Relaxed surfaces of BeCdSi2As4 (I-4)

Miller indices refer to the conventional cell with roughly a = 5.6 Å, c = 11.0 Å. A slab's termination, or an adsorbate's site, needn't be the most stable one. Unless it was free, the lattice is the bulk crystal's, which may come from another functional.

A (100) slab (16 As, 4 Be, 4 Cd and 8 Si atoms), relaxed in r2SCAN:
32
Lattice="5.5947 0 0 0 10.9232 0 0 0 25.4357" pbc="T T F"
As 3.586 1.69 7.266
As 1.827 3.53 7.339
Si 5.559 2.598 8.561
Cd 0.746 9.021 8.562
Si 2.526 10.92 8.699
Be 2.533 4.902 8.971
As 4.438 4.281 9.774
As 1.496 6.723 9.875
As 4.162 9.692 9.987
As 1.081 1.234 10.105
Cd 2.815 2.795 11.235
Si 2.863 8.15 11.246
Si 0.052 5.522 11.358
Be 5.5 10.853 11.43
As 1.476 9.633 12.557
As 4.113 6.741 12.653
As 4.279 1.279 12.783
As 1.322 4.172 12.878
Be 2.892 5.391 14.006
Si 2.745 0.06 14.078
Si 5.529 2.689 14.19
Cd 5.577 8.257 14.201
As 1.716 6.696 15.331
As 4.23 4.231 15.449
As 1.301 1.262 15.56
As 3.954 9.743 15.662
Be 0.264 10.363 16.465
Si 0.272 5.458 16.736
Cd 2.052 3.56 16.874
Si 2.833 8.059 16.875
As 0.971 8.992 18.097
As 4.806 7.152 18.17

A (110) slab (12 As, 3 Be, 3 Cd and 6 Si atoms), relaxed in r2SCAN with the first 8 atoms held:
24
Lattice="6.7439 0 0 -2.1025 6.4077 0 0 0 24.4571" pbc="T T F"
As 1.222 3.826 11.146
Cd 3.372 0 11.192
As 5.81 0.85 11.239
Si -1.051 3.204 11.192
As 4.524 4.107 13.03
Be 0 0 13.17
Si 2.321 3.204 13.17
As 2.15 0.828 13.311
As 1.585 3.92 7.06
As 5.729 0.486 7.162
Cd -0.759 3.049 7.565
Si 1.554 6.047 7.743
As 2.201 0.927 8.982
Si 0.004 0.004 9.22
Be 2.299 3.26 9.173
As 4.45 4.044 9.366
As 5.641 0.731 15.054
Si 3.388 0.017 15.188
As 1.355 4.054 15.154
Cd 5.577 3.353 15.35
Be 2.655 3.083 16.675
Si -1.873 6.063 16.659
As 2.321 0.761 17.169
As 4.436 4.073 17.68

A (102) slab (24 As, 6 Be, 6 Cd and 12 Si atoms), relaxed in r2SCAN with the first 16 atoms held:
48
Lattice="5.5947 0 0 0 15.6371 0 0 0 24.4474" pbc="T T F"
As 1.266 13.559 11.098
Si 0 3.815 11.224
As 1.531 5.645 11.191
Cd 0 7.724 11.224
As 1.465 9.851 11.21
Be 0 11.634 11.224
Si 0 15.543 11.224
As 1.332 1.843 11.395
As 4.064 3.739 13.052
As 4.328 11.462 13.146
As 4.263 0.031 13.165
Be 2.797 1.814 13.178
Si 2.797 5.723 13.178
Si 2.797 9.632 13.178
Cd 2.797 13.541 13.178
As 4.129 7.66 13.349
As 1.161 1.907 6.821
As 1.806 13.999 7.095
As 1.531 5.767 7.333
As 1.529 9.516 7.25
Cd 0.373 11.906 7.565
Si 0.381 3.778 7.781
Be 0.403 15.618 7.756
Si 0.349 7.67 8.017
Cd 2.627 1.894 9.076
As 3.964 7.705 9.145
Si 2.779 9.781 9.241
Si 2.743 13.65 9.19
As 4.284 15.496 9.246
As 4.235 3.987 9.303
Be 2.819 5.759 9.292
As 4.136 11.695 9.392
As 1.459 1.679 15.024
As 1.418 5.835 15.108
As 1.279 9.563 15.068
Si 0.023 15.409 15.11
Be 5.564 7.693 15.162
Si 5.517 11.538 15.232
Cd 5.463 3.725 15.295
As 1.326 13.466 15.315
Be 3.174 13.504 16.533
Si 3.122 1.705 16.595
Si 3.231 5.659 16.603
Cd 3.263 9.463 16.796
As 4.322 15.424 17.102
As 4.377 11.764 17.227
As 4.654 7.265 17.272
As 3.952 3.636 17.563

A (103) slab (32 As, 8 Be, 8 Cd and 16 Si atoms), relaxed in r2SCAN with the first 22 atoms held:
64
Lattice="10.3962 0 0 3.0108 10.7767 0 0 0 26.5868" pbc="T T F"
As 7.061 5.151 11.33
As 8.566 10.54 11.33
Cd 7.926 0.69 11.768
Cd 9.431 6.079 11.768
As 11.048 4.105 12.169
As 12.553 9.494 12.169
Be 2.728 5.047 12.53
Be 4.233 10.435 12.53
As 4.229 3.312 12.783
As 5.735 8.701 12.783
Si 6.42 4.015 13.293
Si 7.926 9.404 13.293
As 7.86 2.23 13.84
As 9.365 7.619 13.84
Si 10.113 2.984 14.056
Si 11.619 8.372 14.056
As 1.039 1.025 14.382
As 2.545 6.413 14.382
Cd 3.41 1.952 14.819
Cd 4.915 7.34 14.819
As 6.532 5.367 15.221
As 8.037 10.755 15.221
As 9.577 10.2 7.542
Si 4.705 0.691 7.973
As 7.637 5.685 7.95
As 11.237 3.951 8.139
As 2.776 9.401 8.192
Si 8.519 0.243 8.548
Cd 5.356 10.206 8.503
Si 9.83 5.749 8.679
Cd 3.229 4.562 8.908
As 6.846 7.85 8.995
As 5.111 2.734 9.076
Be 7.1 3.926 9.454
Be 8.672 9.13 9.515
As 8.669 2.222 9.683
As 10.358 7.648 9.808
Si 10.934 2.773 10.22
Si 12.623 8.224 10.205
As 1.962 0.911 10.7
As 3.557 6.356 10.729
Si 5.813 7.117 11.003
Si 4.191 1.723 11.058
Be 7.13 0.872 15.589
Be 8.564 6.296 15.605
As 10.131 4.622 15.859
As 11.599 9.922 15.872
Si 3.387 10.762 16.424
Si 1.922 5.425 16.467
As 4.792 8.937 16.812
As 3.401 3.588 16.928
Si 5.662 4.314 17.145
Si 7.062 9.471 17.061
As 6.999 2.294 17.482
As 8.077 7.373 17.557
Cd 9.535 2.895 17.69
Be 2.723 1.781 18.04
Be 4.212 7.208 18.028
Cd 10.686 8.597 18.077
As 2.062 6.629 18.444
Si 6.345 0.296 18.472
As 0.661 1.045 18.472
As 6.113 6.108 18.672
As 4.086 0.199 18.876
